Relaxed structures: In0.3125Ga0.6875As0.5625Sb0.4375/In0.25Al0.75As on In0.73Al0.27As(001)

Each layer is strained to the substrate's lattice, and an alloy is one quasirandom cell.

Bulk In0.3125Ga0.6875As0.5625Sb0.4375, strained in its (001) plane (9 As, 11 Ga, 5 In and 7 Sb atoms), relaxed in r2SCAN+rVV10:
32
Lattice="8.4471 0 0 0 8.4471 0 0 0 11.9981" pbc="T T T"
Ga 4.142 4.237 0.636
Ga 4.128 8.43 0.649
Ga 0.115 0.078 0.74
Ga 0.104 4.133 0.719
As 2.152 4.189 2.136
Sb 6.32 4.266 2.096
Sb 6.305 8.403 2.12
As 2.166 0.038 2.153
Ga 2.139 6.34 3.476
Ga 2.215 2.113 3.6
Ga 6.319 6.32 3.655
In 6.197 2.129 3.822
Sb 4.19 6.272 5.149
Sb 0.041 6.364 5.065
Sb 0.134 2.085 5.205
As 4.046 2.187 5.283
Ga 4.121 4.167 6.738
In 4.208 0.064 6.828
In 0.106 4.275 6.854
In 8.436 8.399 6.954
As 2.251 4.306 8.319
Sb 6.218 4.198 8.37
As 2.145 8.357 8.408
As 6.283 0.03 8.492
Ga 2.236 6.317 9.737
In 2.134 2.126 9.808
Ga 6.205 6.404 9.859
Ga 6.313 2.05 9.95
Sb 0.055 6.329 11.229
As 4.265 2.098 11.342
As 8.411 2.103 11.316
As 4.159 6.346 11.26

Bulk In0.25Al0.75As, strained in its (001) plane (12 Al, 16 As and 4 In atoms), relaxed in r2SCAN+rVV10:
32
Lattice="8.4471 0 0 0 8.4471 0 0 0 11.0934" pbc="T T T"
Al 4.268 4.239 0.668
Al 8.4 4.241 0.665
Al 4.274 8.431 0.67
In 8.393 8.427 0.667
As 2.11 4.223 1.905
As 2.209 0.001 1.989
As 6.333 4.236 2.103
As 6.234 8.439 2.188
In 2.126 2.133 3.494
Al 6.318 2.128 3.502
In 2.127 6.315 3.491
Al 6.319 6.322 3.493
As 8.35 2.111 4.941
As 4.333 6.326 4.944
As 8.339 6.336 4.916
As 4.32 2.121 4.969
Al 4.266 4.238 6.266
Al 8.398 4.239 6.26
Al 4.269 8.432 6.273
Al 8.402 8.432 6.266
As 2.118 4.32 7.513
As 2.111 8.35 7.541
As 6.322 4.224 7.648
As 6.337 0 7.675
In 2.134 2.126 8.985
Al 6.321 2.128 8.996
Al 2.129 6.319 8.977
Al 6.323 6.319 8.993
As 8.441 6.235 10.289
As 8.343 2.21 10.376
As 4.238 6.334 10.374
As 4.336 2.111 10.46

A superlattice of the two layers (17 Al, 36 As, 18 Ga, 13 In and 12 Sb atoms), relaxed in r2SCAN:
96
Lattice="8.4471 0 0 0 8.4471 0 0 0 34.6533" pbc="T T T"
Ga 0.079 0.025 0.75
Ga 0.092 4.208 0.731
Ga 4.154 4.233 0.735
Ga 4.162 8.445 0.689
As 2.156 0.029 2.142
As 2.132 4.212 2.167
Sb 6.34 4.259 2.162
Sb 6.31 8.42 2.185
Ga 2.141 6.355 3.501
Ga 2.19 2.112 3.595
Ga 6.321 6.324 3.695
In 6.219 2.135 3.891
Sb 0.046 6.372 5.094
Sb 4.187 6.275 5.176
Sb 0.154 2.082 5.254
As 4.029 2.188 5.287
In 4.203 0.069 6.844
Ga 4.111 4.163 6.753
In 0.111 4.283 6.879
In 8.44 8.393 6.987
As 2.254 4.307 8.341
Sb 6.214 4.194 8.382
As 2.148 8.357 8.43
As 6.282 0.03 8.506
In 2.136 2.125 9.823
Ga 2.239 6.318 9.753
Ga 6.206 6.403 9.868
Ga 6.313 2.047 9.963
Sb 0.06 6.321 11.238
As 8.414 2.105 11.326
As 4.161 6.351 11.265
As 4.265 2.086 11.353
Ga 4.145 4.238 12.613
Ga 0.13 0.075 12.732
Ga 0.107 4.13 12.735
Ga 4.126 8.421 12.67
As 2.178 4.185 14.128
Sb 6.301 4.271 14.082
Sb 6.328 8.383 14.101
As 2.156 0.026 14.179
Ga 2.149 6.314 15.494
Ga 2.234 2.123 15.604
Ga 6.322 6.317 15.65
In 6.176 2.114 15.77
Sb 0.106 2.199 17.144
Sb 0.036 6.234 17.076
Sb 4.203 6.334 17.163
As 4.077 2.105 17.296
Al 4.204 0.074 18.697
Al 4.205 4.144 18.689
In 8.432 8.427 18.744
Al 8.444 4.227 18.776
As 2.122 4.23 20.029
As 6.304 4.201 20.112
As 2.212 8.444 20.108
As 6.211 0.024 20.185
Al 6.294 6.326 21.489
In 2.12 2.13 21.592
Al 6.311 2.123 21.554
In 2.143 6.319 21.597
As 8.31 6.337 22.939
As 4.327 2.12 23.033
As 8.333 2.111 23.001
As 4.358 6.326 23.005
Al 4.272 4.238 24.32
Al 8.387 4.245 24.3
Al 4.275 8.432 24.327
Al 8.39 8.426 24.306
As 2.114 4.324 25.55
As 2.107 8.349 25.576
As 6.338 0 25.718
As 6.324 4.225 25.692
In 2.134 2.126 27.029
Al 6.324 2.128 27.025
Al 2.129 6.321 27.015
Al 6.325 6.321 27.023
As 8.433 6.24 28.314
As 8.333 2.21 28.405
As 4.25 6.336 28.398
As 4.351 2.113 28.492
Al 4.288 4.247 29.785
Al 8.389 4.246 29.775
Al 4.295 8.427 29.79
In 8.374 8.426 29.787
As 2.11 4.227 30.964
As 2.212 0.004 31.055
As 6.344 4.251 31.248
As 6.237 8.431 31.347
In 2.135 2.139 32.537
In 2.112 6.316 32.535
Al 6.325 2.137 32.636
Al 6.331 6.319 32.681
As 4.284 2.139 34.041
As 8.403 2.114 34.018
As 4.259 6.316 34.036
As 8.413 6.342 34.057
